Relaxed structures from a DFT study of an O vacancy near the interface of HfO2 on Si(001)

They can include metastable forms and reference structures, such as a clean host or a free molecule. Learned potentials proposed many of the starting structures, and made any amorphous part.

A periodic cell (H4Hf39O89Si104, charge +1, net moment 1 μB), relaxed in r2SCAN:
236
Lattice="10.8885 0 0 0 10.8885 0 -0.3885 -0.5417 31.6355" pbc="T T T"
O 1.331 9.32 0.128
O 1.106 4.103 0.153
Si 7.656 8.341 0.364
Si 0.162 10.451 0.392
Si 5.386 10.676 0.432
Si 2.328 3.04 0.487
Si 7.446 3.157 0.725
Si 5.827 4.949 0.719
Si 0.001 5.215 0.668
Si 2.394 8.194 0.671
Si 1.217 1.289 1.674
Si 9.333 9.442 1.68
Si 6.554 1.307 1.837
Si 9.307 4.024 1.9
Si 3.941 4.067 1.861
Si 6.698 6.77 1.886
Si 3.935 9.474 1.861
Si 1.18 6.724 1.995
Si 8.028 -0.048 3.104
Si 10.719 2.593 3.132
Si 2.554 -0.006 3.159
Si 5.202 2.635 3.244
Si 5.288 8.104 3.219
Si 10.635 8.125 3.197
Si 2.613 5.404 3.272
Si 8.052 5.451 3.287
Si 9.358 1.286 4.533
Si 1.195 3.993 4.523
Si 6.617 4.04 4.549
Si 1.161 9.504 4.51
Si 6.671 9.495 4.519
Si 3.876 1.296 4.612
Si 3.929 6.779 4.619
Si 9.385 6.782 4.649
Si 5.295 -0.059 5.907
Si 10.706 -0.052 5.916
Si 2.529 2.673 5.945
Si 7.997 2.668 5.89
Si 5.28 5.394 5.95
Si 10.762 5.379 5.922
Si 2.524 8.146 5.908
Si 7.992 8.149 5.94
Si 1.167 1.313 7.286
Si 6.641 1.313 7.281
Si 3.904 4.036 7.307
Si 9.366 4.031 7.254
Si 1.206 6.757 7.299
Si 6.64 6.777 7.287
Si 3.913 9.483 7.263
Si 9.356 9.489 7.308
Si 2.555 -0.041 8.614
Si 10.711 2.686 8.639
Si 8.02 5.41 8.609
Si 5.258 8.12 8.637
Si 7.992 -0.04 8.669
Si 5.279 2.67 8.654
Si 2.56 5.404 8.681
Si 10.715 8.115 8.656
Si 3.888 1.307 10.004
Si 9.363 1.339 10.011
Si 1.179 4.032 10.029
Si 6.661 4.069 9.972
Si 9.357 6.742 10.018
Si 3.936 6.764 10.034
Si 1.215 9.488 9.985
Si 6.601 9.478 10.015
Si -0.128 -0.018 11.334
Si 8.019 2.739 11.345
Si 5.228 -0.048 11.378
Si 2.544 2.665 11.389
Si 5.308 5.386 11.375
Si 10.724 5.399 11.403
Si 2.565 8.14 11.365
Si 7.947 8.076 11.355
Si 6.58 1.418 12.627
Si 9.354 9.485 12.582
Si 3.936 4.023 12.723
Si 1.243 6.762 12.726
Si 1.196 1.315 12.793
Si 9.367 4.05 12.795
Si 6.624 6.719 12.805
Si 3.883 9.476 12.792
Si 7.988 0.037 13.807
Si 10.69 8.144 13.956
Si 5.269 2.688 14.136
Si 2.649 5.405 14.097
Si 5.221 8.075 14.144
Si 2.543 -0.036 14.197
Si -0.122 2.718 14.171
Si 7.997 5.363 14.205
Si 6.682 9.589 15.153
Si 9.24 1.313 15.301
Si 9.469 6.762 15.409
Si 1.118 9.415 15.433
Si 1.314 4.087 15.523
Si 3.962 1.299 15.576
Si 6.595 4.016 15.61
Si 3.923 6.717 15.645
Si 8.116 8.339 16.431
Si 10.322 10.596 16.561
Si 0.337 5.866 16.715
Si 1.983 7.616 16.663
Si 5.559 -0.016 16.754
Si 7.686 2.288 16.788
Si 2.916 2.965 16.902
Si 5.149 5.2 17.112
O 9.173 9.485 17.211
O 6.643 1.102 17.342
O 6.982 7.645 17.331
O 4.04 4.011 17.609
O 10.575 0.431 18.028
H 8.387 2.833 17.977
O 5.01 9.894 17.979
H 2.157 8.047 18.069
O -0.023 5.425 18.231
O 2.356 2.345 18.317
O 5.739 5.758 18.544
Hf 5.969 8.009 19.017
Hf 9.203 10.244 19.309
O 7.7 8.99 19.409
Hf 0.972 1.405 19.453
O 1.665 10.31 19.55
O 3.903 7.912 19.578
Hf 3.672 10.019 19.705
O 10.555 2.851 19.786
O 8.063 0.916 19.9
O 4.3 1.089 19.938
O 8.57 6.166 19.854
O 5.948 3.032 20.046
Hf 10.108 4.871 19.963
Hf 3.906 3.197 20.145
O 10.101 8.762 20.305
Hf 6.814 4.979 20.442
O 2.463 4.591 20.463
O 8.485 3.795 20.647
O 5.475 9.763 20.641
O 6.503 7.145 20.749
O 10.469 0.393 20.793
Hf 6.218 0.954 20.778
O 4.799 5.09 21.044
O 2.05 1.989 21.072
Hf 3.319 6.643 21.115
Hf 8.375 7.85 21.164
Hf 9.191 2.034 21.371
O 0.34 5.287 21.55
Hf 0.848 9.603 21.471
O 1.504 7.666 21.563
O 2.937 10.099 21.646
O 7.634 9.895 21.878
O 7.301 1.977 22.203
O 3.983 2.937 22.21
Hf 1.667 3.82 22.269
O 4.407 7.679 22.331
O 9.133 6.351 22.431
O 6.888 4.943 22.515
O 5.234 0.525 22.643
O -0.234 2.847 22.559
Hf 3.197 0.911 22.729
Hf 5.693 9.127 22.729
O 3.007 5.479 22.918
O 10.178 8.741 22.852
Hf 0.16 6.78 22.984
Hf 4.978 4.569 23.187
O 7.405 7.958 23.243
O 1.05 -0.231 23.283
O 9.192 0.805 23.422
O 2.023 2.291 23.704
Hf 8.616 9.776 23.682
Hf 7.835 6.022 24.032
Hf 0.189 1.516 24.08
Hf 6.817 1.497 24.121
O 0.867 5.064 24.087
O 1.643 7.768 24.323
O 5.82 3.194 24.386
O 6.676 10.37 24.388
O 3.336 -0.187 24.493
O 5.741 5.98 24.542
O 9.942 6.668 24.842
O 4.963 8.589 24.753
Hf 2.626 6.057 24.936
O 3.661 4.317 25.066
Hf 1.688 9.621 25.227
O 8.567 4.447 25.358
O 0.103 2.879 25.569
O 5.269 1.291 25.686
O 8.838 9.704 25.694
O 0.815 0.475 25.788
O 8.02 1.567 25.82
Hf 10.563 4.862 25.787
O 7.659 7.099 25.827
Hf 4.802 10.266 25.904
Hf 5.681 7.27 26.101
Hf 4.492 3.024 26.266
O 1.406 5.722 26.54
O 3.65 6.848 26.532
Hf 9.418 7.89 26.495
O 0.346 8.815 26.663
O 3.065 9.507 26.772
O 6.064 4.102 26.922
Hf 7.939 3.268 26.977
O 6.234 9.186 27.06
O 2.597 2.656 27.221
Hf 0.574 1.805 27.327
Hf 8.045 -0.105 27.361
O 9.891 6.16 27.539
O 9.995 3.411 27.687
O 9.876 0.531 27.869
O 4.534 0.28 27.977
O 7.205 1.722 28.146
Hf 2.332 6.587 28.14
O 6.113 6.711 28.106
O 8.933 8.941 28.197
O 1.471 0.217 28.569
O 3.714 5.254 28.67
Hf -0.043 9.726 28.691
O 4.765 2.922 28.791
O 7.879 4.423 28.803
Hf 3.145 9.895 28.788
Hf 5.838 4.884 28.887
O 1.629 8.399 28.944
Hf 2.638 3.502 29.072
Hf 9.905 4.924 29.061
O 1.182 5.073 29.076
O 6.958 -0.471 29.199
Hf 6.355 8.46 29.189
Hf 5.665 1.131 29.316
O 4.376 8.406 29.265
O 7.513 7.329 30.461
O 10.223 10.238 30.507
O 4.461 -0.044 30.66
O 2.637 2.318 30.66
O 5.394 4.865 30.795
H 7.258 2.284 30.874
O 9.841 5.341 30.983
H 2.628 6.958 31.136
O 6.101 8.977 31.551

A periodic cell (H4Hf39O89Si104), relaxed in r2SCAN:
236
Lattice="10.8885 0 0 0 10.8885 0 -0.3885 -0.5417 31.6355" pbc="T T T"
O 0.896 4.103 0.111
O 1.184 9.278 0.108
Si 7.407 8.138 0.32
Si 5.493 10.781 0.266
Si 7.255 3.159 0.385
Si 0.035 10.433 0.362
Si 2.118 3.046 0.5
Si 5.555 4.855 0.641
Si 10.748 5.272 0.686
Si 2.313 8.225 0.683
Si 9.143 9.385 1.557
Si 1.046 1.279 1.672
Si 9.051 4.04 1.738
Si 3.901 9.572 1.741
Si 6.41 1.462 1.814
Si 3.741 4.039 1.907
Si 6.414 6.681 1.857
Si 1.083 6.75 2.004
Si 7.865 -0.025 2.994
Si 10.514 2.645 3.041
Si 2.464 0.003 3.101
Si 10.487 8.149 3.141
Si 7.873 5.431 3.214
Si 5.109 8.138 3.167
Si 5.052 2.655 3.281
Si 2.468 5.422 3.3
Si 1.042 9.526 4.449
Si 9.215 1.289 4.456
Si 1.021 3.997 4.485
Si 6.477 4.061 4.546
Si 6.538 9.513 4.45
Si 3.729 1.298 4.608
Si 3.806 6.806 4.61
Si 9.221 6.788 4.571
Si 7.872 2.67 5.849
Si 5.175 -0.053 5.874
Si 10.596 -0.018 5.855
Si 2.383 2.693 5.916
Si 5.17 5.433 5.942
Si 10.61 5.403 5.874
Si 2.392 8.17 5.878
Si 7.87 8.178 5.883
Si 9.247 4.038 7.22
Si 3.802 9.493 7.237
Si 1.05 1.328 7.263
Si 6.529 1.319 7.25
Si 3.787 4.055 7.27
Si 1.08 6.769 7.258
Si 6.542 6.811 7.266
Si 9.254 9.511 7.253
Si 2.461 -0.017 8.588
Si 7.902 -0.021 8.634
Si 5.178 2.692 8.619
Si 10.609 2.71 8.615
Si 2.456 5.429 8.646
Si 7.924 5.433 8.581
Si 5.162 8.146 8.618
Si 10.616 8.143 8.62
Si 6.574 4.085 9.945
Si 3.807 1.325 9.982
Si 9.278 1.353 9.988
Si 1.095 4.049 10.003
Si 3.851 6.778 10.008
Si 9.277 6.76 9.992
Si 1.133 9.503 9.96
Si 6.523 9.498 9.991
Si 10.692 0.004 11.315
Si 7.949 2.764 11.322
Si 7.879 8.102 11.334
Si 2.499 8.163 11.345
Si 5.166 -0.02 11.359
Si 2.474 2.69 11.368
Si 5.236 5.408 11.354
Si 10.659 5.426 11.382
Si 6.532 1.436 12.615
Si 9.299 9.5 12.57
Si 3.88 4.039 12.707
Si 1.191 6.777 12.711
Si 1.14 1.334 12.775
Si 9.314 4.071 12.775
Si 6.57 6.739 12.785
Si 3.834 9.495 12.772
Si 7.954 0.064 13.803
Si 10.65 8.163 13.946
Si 5.23 2.711 14.119
Si 2.612 5.429 14.088
Si 5.186 8.103 14.134
Si 2.506 -0.011 14.178
Si -0.162 2.746 14.16
Si 7.959 5.392 14.189
Si 6.665 9.605 15.152
Si 9.22 1.332 15.305
Si 9.449 6.775 15.409
Si 1.094 9.431 15.416
Si 1.296 4.1 15.52
Si 3.942 1.311 15.56
Si 6.569 4.037 15.589
Si 3.904 6.734 15.638
Si 8.121 8.373 16.432
Si 10.329 -0.263 16.569
Si 0.331 5.881 16.716
Si 1.97 7.639 16.657
Si 5.548 0.004 16.751
Si 7.663 2.316 16.78
Si 2.921 2.98 16.895
Si 5.15 5.222 17.11
O 9.181 9.513 17.218
O 6.619 1.136 17.337
O 7 7.682 17.347
O 4.045 4.029 17.593
O 10.63 0.429 18.042
H 8.358 2.874 17.968
O 5.023 9.914 17.983
H 2.154 8.07 18.064
O 0.01 5.438 18.242
O 2.384 2.334 18.302
O 5.766 5.766 18.536
Hf 6.021 8.031 19.049
Hf 9.279 10.235 19.34
O 7.778 8.983 19.438
Hf 1.048 1.407 19.477
O 3.959 7.918 19.604
O 1.729 10.311 19.579
Hf 3.739 10.031 19.733
O 10.641 2.86 19.805
O 8.146 0.914 19.909
O 8.66 6.169 19.898
O 4.379 1.097 19.961
Hf 10.2 4.878 19.997
O 6.04 3.028 20.059
Hf 4.003 3.202 20.197
Hf 6.899 4.981 20.442
O 10.171 8.764 20.364
O 2.563 4.606 20.498
O 5.56 9.763 20.636
O 8.574 3.795 20.652
O 6.575 7.134 20.745
O 10.547 0.399 20.824
Hf 6.304 0.948 20.803
O 2.144 2.018 21.083
O 4.902 5.08 21.072
Hf 3.428 6.645 21.157
Hf 8.435 7.845 21.202
Hf 9.276 2.04 21.388
Hf 0.931 9.613 21.512
O 0.436 5.298 21.587
O 1.607 7.675 21.596
O 3.019 10.114 21.672
O 7.716 9.908 21.912
O 7.402 1.966 22.222
O 4.111 2.924 22.251
Hf 1.763 3.835 22.299
O 4.509 7.699 22.349
O 7.018 4.988 22.497
O 9.25 6.38 22.481
O -0.153 2.859 22.582
O 5.331 0.515 22.653
Hf 3.295 0.926 22.764
Hf 5.774 9.161 22.778
O 10.301 8.767 22.93
O 3.151 5.443 22.971
Hf 0.284 6.795 23.029
Hf 5.143 4.548 23.229
O 1.15 -0.192 23.303
O 7.5 7.963 23.262
O 9.279 0.825 23.483
O 2.11 2.324 23.721
Hf 8.7 9.785 23.722
Hf 0.281 1.544 24.107
O 1.006 5.056 24.125
Hf 7.976 5.997 24.075
Hf 6.958 1.555 24.181
O 1.788 7.753 24.337
O 6.144 3.308 24.389
O 6.775 10.426 24.45
O 3.45 -0.147 24.495
O 5.866 6.01 24.53
O 5.064 8.668 24.737
O 10.097 6.645 24.882
Hf 2.78 6.03 24.972
O 3.845 4.295 25.233
Hf 1.819 9.611 25.225
O 8.752 4.454 25.491
O 0.205 2.878 25.631
O 5.273 1.442 25.704
O 8.942 9.687 25.723
O 0.983 0.521 25.806
O 7.808 7.124 25.808
O 8.112 1.568 25.903
Hf -0.132 4.88 25.851
Hf 4.911 10.36 25.944
Hf 5.814 7.331 26.051
O 3.792 6.976 26.454
Hf 9.571 7.882 26.514
Hf 4.595 3.083 26.586
O 1.595 5.764 26.609
O 0.466 8.856 26.624
O 3.163 9.593 26.749
O 6.305 9.159 27.037
Hf 8.157 3.248 27.117
O 6.305 4.07 27.095
Hf 0.78 1.759 27.344
Hf 8.196 -0.136 27.405
O 2.637 2.776 27.595
O 10.088 6.159 27.585
O 10.039 0.512 27.84
O 10.316 3.367 27.887
O 4.732 0.255 28.008
O 6.302 6.679 28.022
Hf 2.657 6.698 28.159
O 9.114 8.9 28.22
O 7.468 1.678 28.295
O 4.074 5.258 28.362
O 1.587 0.256 28.604
Hf 0.081 9.714 28.73
Hf 3.266 9.99 28.817
O 4.989 2.877 28.853
O 8.146 4.462 28.879
O 1.717 8.441 28.935
Hf 6.131 4.956 29.036
O 4.3 8.209 29.02
Hf 10.218 4.975 29.135
Hf 6.279 8.383 29.139
O 7.09 10.259 29.139
O 1.541 5.138 29.21
Hf 3.125 3.729 29.394
Hf 5.973 1.061 29.508
O 7.087 6.908 30.436
O 4.249 -0.173 30.534
O 10.223 10.312 30.468
O 2.477 2.372 30.685
O 4.734 4.713 30.697
O 9.89 5.539 30.98
H 6.4 0.18 31.17
H 2.532 6.962 31.153
O 5.966 8.829 31.405

A periodic cell (H4Hf39O89Si104), relaxed in r2SCAN:
236
Lattice="10.8885 0 0 0 10.8885 0 -0.3885 -0.5417 31.6355" pbc="T T T"
O 1.131 4.116 0.218
O 1.308 9.33 0.154
Si 7.621 8.363 0.371
Si 0.143 10.465 0.398
Si 5.347 10.696 0.424
Si 2.353 3.049 0.49
Si 10.845 5.186 0.646
Si 7.432 3.167 0.721
Si 5.81 4.96 0.704
Si 2.376 8.204 0.678
Si 1.214 1.3 1.67
Si 9.309 9.458 1.683
Si 6.526 1.323 1.83
Si 9.285 4.017 1.917
Si 3.942 4.078 1.876
Si 6.678 6.778 1.885
Si 3.911 9.488 1.871
Si 1.132 6.727 1.964
Si 8.002 -0.034 3.1
Si 10.709 2.592 3.136
Si 2.536 0.005 3.167
Si 5.268 8.111 3.217
Si 10.615 8.135 3.19
Si 5.194 2.647 3.255
Si 2.579 5.417 3.253
Si 8.033 5.459 3.288
Si 9.341 1.29 4.532
Si 1.18 4.002 4.52
Si 1.142 9.509 4.509
Si 6.653 9.503 4.518
Si 3.863 1.305 4.615
Si 6.606 4.049 4.558
Si 3.9 6.785 4.609
Si 9.37 6.791 4.646
Si 5.28 -0.052 5.908
Si 10.688 -0.049 5.916
Si 2.515 2.683 5.944
Si 7.988 2.676 5.893
Si 5.258 5.403 5.944
Si 10.748 5.387 5.919
Si 2.507 8.153 5.906
Si 7.977 8.158 5.937
Si 1.153 1.319 7.281
Si 6.63 1.319 7.281
Si 3.89 4.044 7.307
Si 9.355 4.039 7.255
Si 1.193 6.762 7.299
Si 6.623 6.784 7.282
Si 3.899 9.488 7.262
Si 9.341 9.493 7.309
Si 2.542 -0.034 8.611
Si 10.701 2.692 8.639
Si 8.006 5.418 8.605
Si 5.245 8.126 8.635
Si 7.981 -0.034 8.669
Si 5.267 2.677 8.652
Si 2.548 5.411 8.681
Si 10.703 8.12 8.656
Si 3.878 1.312 10.002
Si 9.355 1.343 10.01
Si 1.17 4.036 10.029
Si 6.651 4.074 9.97
Si 9.346 6.746 10.017
Si 3.927 6.769 10.034
Si 1.205 9.493 9.983
Si 6.592 9.482 10.014
Si -0.136 -0.014 11.334
Si 8.011 2.744 11.342
Si 5.22 -0.043 11.376
Si 2.536 2.669 11.389
Si 5.3 5.391 11.374
Si 10.715 5.404 11.402
Si 2.556 8.145 11.363
Si 7.938 8.082 11.356
Si 6.576 1.421 12.624
Si 9.348 9.488 12.583
Si 3.931 4.027 12.722
Si 1.235 6.765 12.724
Si 1.189 1.317 12.792
Si 9.36 4.054 12.793
Si 6.619 6.723 12.805
Si 3.877 9.48 12.789
Si 7.984 0.041 13.807
Si 10.685 8.144 13.958
Si 5.267 2.692 14.132
Si 2.643 5.41 14.095
Si 5.216 8.08 14.143
Si 2.539 -0.035 14.194
Si -0.129 2.722 14.168
Si 7.993 5.367 14.206
Si 6.681 9.59 15.152
Si 9.239 1.315 15.302
Si 9.466 6.762 15.414
Si 1.116 9.415 15.432
Si 1.311 4.088 15.518
Si 3.961 1.3 15.567
Si 6.593 4.019 15.607
Si 3.921 6.719 15.642
Si 8.113 8.341 16.436
Si 10.325 10.599 16.563
Si 0.337 5.862 16.722
Si 1.982 7.615 16.663
Si 5.555 -0.017 16.752
Si 7.683 2.291 16.788
Si 2.913 2.961 16.894
Si 5.146 5.202 17.111
O 9.177 9.485 17.203
O 6.638 1.106 17.331
O 6.976 7.648 17.329
O 4.034 4.014 17.578
O 10.586 0.425 18.025
H 8.383 2.837 17.977
O 5.007 9.892 17.966
H 2.165 8.046 18.067
O -0.014 5.414 18.233
O 2.349 2.325 18.289
O 5.736 5.756 18.538
Hf 5.979 8.003 19.038
Hf 9.225 10.235 19.316
O 7.721 8.979 19.405
Hf 0.995 1.4 19.464
O 1.678 10.3 19.543
O 3.915 7.9 19.578
Hf 3.684 10.01 19.709
O 10.574 2.842 19.787
O 8.085 0.905 19.891
O 4.329 1.075 19.93
O 8.583 6.15 19.851
O 5.978 3.019 20.043
Hf 10.121 4.861 19.98
Hf 3.939 3.181 20.197
O 10.12 8.749 20.307
O 2.486 4.572 20.479
Hf 6.838 4.962 20.454
O 5.499 9.741 20.625
O 8.51 3.78 20.667
O 10.489 0.382 20.789
Hf 6.246 0.921 20.78
O 6.523 7.132 20.752
O 2.083 1.979 21.071
O 4.822 5.07 21.055
Hf 3.344 6.63 21.136
Hf 8.392 7.851 21.178
Hf 9.216 2.014 21.391
Hf 0.866 9.591 21.48
O 0.36 5.284 21.552
O 1.53 7.657 21.572
O 2.956 10.082 21.638
O 7.651 9.888 21.881
O 7.32 1.948 22.2
O 4.032 2.903 22.234
Hf 1.679 3.817 22.288
O 4.43 7.68 22.331
O 9.154 6.353 22.423
O 6.914 4.943 22.507
O 5.249 0.486 22.643
O -0.213 2.837 22.564
Hf 3.206 0.881 22.748
Hf 5.716 9.124 22.75
O 3.04 5.458 22.93
O 10.203 8.745 22.854
Hf 0.179 6.779 22.999
Hf 5.017 4.549 23.219
O 1.083 -0.227 23.267
O 7.432 7.962 23.25
O 9.234 0.782 23.41
O 2.049 2.278 23.698
Hf 8.637 9.764 23.716
Hf 7.861 6.012 24.032
Hf 0.218 1.498 24.102
Hf 6.816 1.496 24.122
O 0.886 5.063 24.076
O 1.651 7.755 24.339
O 5.932 3.23 24.395
O 6.7 10.364 24.409
O 3.328 -0.228 24.496
O 5.758 5.997 24.521
O 9.957 6.669 24.841
O 4.99 8.603 24.752
Hf 2.64 6.032 24.952
O 3.682 4.285 25.087
O 8.581 4.429 25.278
Hf 1.676 9.607 25.266
O 5.195 1.319 25.632
O 0.215 2.889 25.553
O 8.876 9.641 25.71
O 0.782 0.444 25.801
O 8.022 1.534 25.791
Hf 10.561 4.84 25.779
O 7.681 7.064 25.843
Hf 4.795 10.274 25.91
Hf 5.704 7.269 26.096
Hf 4.435 3.011 26.365
O 3.68 6.88 26.49
O 1.448 5.691 26.565
Hf 9.436 7.808 26.568
O 0.365 8.752 26.719
O 3.059 9.517 26.792
Hf 7.861 3.292 26.918
O 5.999 4.172 26.892
O 6.244 9.194 27.055
Hf 8.046 -0.125 27.34
O 2.566 2.666 27.292
Hf 0.513 1.874 27.369
O 9.857 3.349 27.505
O 9.931 6.021 27.507
O 9.855 0.523 27.879
O 4.532 0.301 27.957
O 7.154 1.699 28.066
Hf 2.392 6.682 28.134
O 6.128 6.73 28.104
O 8.934 8.917 28.218
O 1.454 0.251 28.59
O 3.71 5.276 28.625
Hf -0.044 9.744 28.7
O 4.775 2.936 28.755
O 7.844 4.348 28.758
Hf 3.131 9.952 28.82
Hf 5.873 4.884 28.878
Hf 10.144 4.705 29.034
O 1.647 8.474 28.998
Hf 2.516 3.608 29.097
O 6.95 -0.462 29.201
O 1.237 5.337 29.211
O 4.351 8.408 29.227
Hf 6.339 8.473 29.177
Hf 5.662 1.163 29.288
O 7.472 7.348 30.478
O 10.203 10.251 30.52
O 4.42 -0.043 30.644
O 2.669 2.387 30.665
O 5.351 4.87 30.788
H 7.269 2.288 30.879
O 9.763 5.166 30.927
H 2.641 6.987 31.157
O 6.066 8.999 31.574

A periodic cell (H4Hf39O89Si104, charge +2), relaxed in r2SCAN:
236
Lattice="10.8885 0 0 0 10.8885 0 -0.3885 -0.5417 31.6355" pbc="T T T"
O 1.017 4.089 0.11
O 1.271 9.297 0.11
Si 7.583 8.291 0.351
Si 0.111 10.438 0.393
Si 5.334 10.648 0.409
Si 2.253 3.041 0.459
Si 7.396 3.144 0.709
Si 5.761 4.918 0.694
Si 10.851 5.236 0.671
Si 2.342 8.183 0.662
Si 1.171 1.279 1.66
Si 9.275 9.411 1.652
Si 6.506 1.285 1.807
Si 3.879 4.047 1.842
Si 9.259 4.028 1.875
Si 6.627 6.739 1.872
Si 3.885 9.463 1.85
Si 1.153 6.715 2.008
Si 2.513 -0.01 3.149
Si 10.675 2.593 3.113
Si 7.982 10.819 3.081
Si 5.153 2.615 3.22
Si 5.239 8.091 3.209
Si 10.588 8.115 3.186
Si 2.579 5.389 3.276
Si 7.999 5.437 3.273
Si 9.316 1.274 4.508
Si 1.154 3.98 4.517
Si 6.571 4.021 4.532
Si 1.118 9.495 4.496
Si 6.631 9.48 4.507
Si 3.838 1.283 4.604
Si 3.892 6.766 4.618
Si 9.341 6.767 4.635
Si 5.26 -0.071 5.898
Si 10.669 -0.057 5.901
Si 2.494 2.663 5.938
Si 7.959 2.655 5.873
Si 5.248 5.381 5.943
Si 10.723 5.37 5.912
Si 2.485 8.138 5.898
Si 7.956 8.139 5.93
Si 9.331 4.018 7.243
Si 1.135 1.302 7.277
Si 6.609 1.301 7.272
Si 3.872 4.026 7.3
Si 1.171 6.747 7.29
Si 6.611 6.765 7.28
Si 3.88 9.471 7.254
Si 9.324 9.481 7.296
Si 2.527 -0.049 8.607
Si 5.252 2.662 8.646
Si 10.682 2.678 8.631
Si 7.994 5.401 8.603
Si 5.23 8.111 8.628
Si 10.687 8.11 8.648
Si 7.965 -0.048 8.661
Si 2.531 5.398 8.673
Si 3.864 1.298 9.998
Si 9.339 1.33 10.005
Si 1.154 4.024 10.021
Si 6.638 4.06 9.967
Si 9.335 6.734 10.012
Si 3.912 6.756 10.028
Si 1.192 9.479 9.98
Si 6.578 9.469 10.007
Si 10.742 -0.023 11.33
Si 8.001 2.734 11.341
Si 7.927 8.071 11.349
Si 5.209 -0.054 11.373
Si 2.524 2.66 11.383
Si 5.288 5.38 11.37
Si 10.706 5.395 11.398
Si 2.547 8.135 11.362
Si 6.565 1.411 12.624
Si 9.338 9.478 12.578
Si 3.92 4.016 12.72
Si 1.23 6.754 12.723
Si 1.181 1.31 12.789
Si 9.353 4.045 12.791
Si 6.609 6.713 12.8
Si 3.869 9.47 12.79
Si 7.979 0.033 13.805
Si 10.68 8.14 13.952
Si 5.257 2.684 14.134
Si 2.641 5.401 14.098
Si 5.212 8.071 14.143
Si 2.533 -0.038 14.195
Si -0.131 2.715 14.17
Si 7.987 5.361 14.202
Si 6.676 9.584 15.153
Si 9.233 1.309 15.3
Si 9.465 6.757 15.407
Si 1.112 9.41 15.43
Si 1.31 4.083 15.528
Si 3.955 1.294 15.58
Si 6.589 4.011 15.606
Si 3.918 6.713 15.647
Si 8.121 8.341 16.428
Si 10.324 10.597 16.56
Si 0.337 5.867 16.713
Si 1.981 7.616 16.665
Si 5.56 -0.019 16.756
Si 7.681 2.284 16.787
Si 2.921 2.967 16.908
Si 5.154 5.198 17.114
O 9.173 9.488 17.22
O 6.994 7.644 17.339
O 6.64 1.099 17.352
O 4.048 4.009 17.633
O 10.586 0.429 18.034
H 8.381 2.833 17.976
O 5.02 9.891 17.993
H 2.154 8.047 18.072
O -0.014 5.43 18.238
O 2.372 2.355 18.338
O 5.753 5.755 18.551
Hf 5.984 8.014 19.012
Hf 9.213 10.242 19.312
O 7.713 8.986 19.421
Hf 0.981 1.405 19.451
O 3.92 7.917 19.594
O 1.679 10.315 19.562
Hf 3.687 10.021 19.71
O 10.569 2.856 19.792
O 8.068 0.914 19.913
O 8.589 6.173 19.867
O 4.302 1.096 19.952
O 5.955 3.035 20.043
Hf 10.128 4.877 19.964
Hf 3.913 3.201 20.121
O 10.116 8.767 20.317
Hf 6.826 4.988 20.426
O 2.49 4.606 20.477
O 8.492 3.8 20.629
O 5.491 9.782 20.653
O 10.481 0.401 20.802
Hf 6.22 0.976 20.781
O 6.515 7.149 20.755
O 2.064 2.005 21.077
O 4.825 5.095 21.057
Hf 3.349 6.653 21.122
Hf 8.389 7.845 21.166
Hf 9.195 2.046 21.354
Hf 0.863 9.61 21.472
O 0.364 5.292 21.559
O 1.531 7.671 21.576
O 2.949 10.111 21.659
O 7.662 9.879 21.887
O 7.306 2 22.211
O 4.015 2.937 22.216
Hf 1.692 3.826 22.264
O 4.428 7.691 22.345
O 9.162 6.348 22.45
O 6.916 4.938 22.521
O -0.23 2.865 22.554
O 5.253 0.533 22.661
Hf 3.215 0.929 22.727
Hf 5.72 9.137 22.722
O 3.062 5.468 22.941
O 10.211 8.738 22.871
Hf 0.192 6.785 22.986
Hf 5.014 4.56 23.177
O 1.048 -0.221 23.29
O 7.427 7.947 23.258
O 9.184 0.819 23.433
O 2.028 2.305 23.709
Hf 8.641 9.772 23.684
Hf 7.872 6.01 24.036
Hf 0.185 1.54 24.051
Hf 6.857 1.499 24.126
O 0.926 5.071 24.102
O 1.686 7.771 24.328
O 5.868 3.223 24.449
O 6.717 10.386 24.391
O 3.33 -0.159 24.507
O 5.75 5.985 24.546
O 4.986 8.63 24.747
Hf 2.693 6.071 24.939
O 9.994 6.661 24.855
O 3.678 4.302 25.151
Hf 1.694 9.614 25.211
O 8.648 4.452 25.423
O 0.068 2.869 25.585
O 5.294 1.301 25.699
O 8.857 9.689 25.701
O 0.791 0.478 25.773
O 8.055 1.567 25.84
Hf -0.23 4.887 25.793
O 7.704 7.1 25.816
Hf 4.787 10.288 25.91
Hf 5.733 7.307 26.071
Hf 4.653 3.076 26.289
O 3.711 6.916 26.51
Hf 9.455 7.882 26.5
O 1.483 5.776 26.567
O 0.364 8.831 26.657
O 3.051 9.553 26.782
Hf 8.087 3.243 27.021
O 6.224 4.123 26.95
O 6.252 9.219 27.059
Hf 8.043 -0.136 27.349
Hf 0.599 1.722 27.284
O 2.438 2.73 27.453
O 9.964 6.155 27.551
O 10.153 3.347 27.843
O 9.876 0.506 27.863
O 4.541 0.308 27.991
Hf 2.461 6.678 28.138
O 6.195 6.737 28.071
O 7.237 1.713 28.158
O 8.944 8.922 28.205
O 1.454 0.242 28.587
O 3.874 5.34 28.607
O 4.846 2.957 28.726
Hf -0.057 9.716 28.718
O 8.005 4.427 28.842
Hf 3.144 9.94 28.818
Hf 6.005 4.935 28.901
O 1.628 8.435 28.953
Hf 2.868 3.648 29.141
Hf 10.029 4.958 29.094
O 1.326 5.071 29.11
O 4.307 8.336 29.149
O 6.953 -0.483 29.216
Hf 6.304 8.459 29.189
Hf 5.713 1.127 29.328
O 7.39 7.236 30.443
O 10.19 10.258 30.507
O 4.408 -0.101 30.606
O 2.548 2.356 30.606
O 5.29 4.777 30.746
H 7.192 2.282 30.846
O 9.871 5.437 30.986
H 2.58 6.95 31.124
O 6.039 8.942 31.503
